Relaxed point defects in Ba4MgAg3 (Pmm2)

Each is one defect in a periodic cell, named by the atoms that it adds and removes. Nearby atoms may have rearranged, and its site needn't be the most stable one. Unless it was free, the lattice is the bulk crystal's, which may come from another functional.

One Mg vacancy (Ag18Ba24Mg5), relaxed in PBEsol:
47
Lattice="0 9.7702 0 0 0 12.5596 14.0811 0 25.1192" pbc="T T T"
Ba 0 0 0.083
Ba 0 2.443 3.323
Ba 0 7.327 3.323
Ba 2.334 4.885 5.982
Ba 2.236 0 6.091
Ag 0 2.562 6.998
Ag 0 7.208 6.998
Mg 4.764 0 8.626
Mg 0 4.885 8.664
Mg 4.564 4.885 8.659
Ba 2.246 2.318 9.685
Ba 2.246 7.453 9.685
Ba 0 4.885 12.526
Ba 4.66 4.885 12.545
Ba 4.689 0 12.556
Ag 2.343 2.43 13.419
Ag 2.343 7.34 13.419
Ag 7.041 2.455 13.452
Ag 7.041 7.316 13.452
Ag 2.351 0 15.044
Ag 7.041 0 14.998
Ag 2.35 4.885 14.987
Ag 7.041 4.885 15.013
Ba 4.683 2.439 15.911
Ba 4.683 7.331 15.911
Ba 7.041 0 18.528
Ba 7.041 4.885 18.629
Ag 4.657 2.439 19.719
Ag 9.424 2.439 19.719
Ag 4.657 7.331 19.719
Ag 9.424 7.331 19.719
Mg 9.317 0 21.186
Mg 9.517 4.885 21.218
Ba 11.835 2.318 22.245
Ba 11.835 7.453 22.245
Ba 7.041 2.493 22.324
Ba 7.041 7.277 22.324
Ba 9.392 0 25.116
Ba 9.421 4.885 25.105
Ag 11.738 2.43 25.979
Ag 11.738 7.34 25.979
Ag 11.731 4.885 27.547
Ag 11.73 0 27.603
Ba 9.398 2.439 28.47
Ba 9.398 7.331 28.47
Ba 11.747 4.885 31.101
Ba 11.845 0 31.21
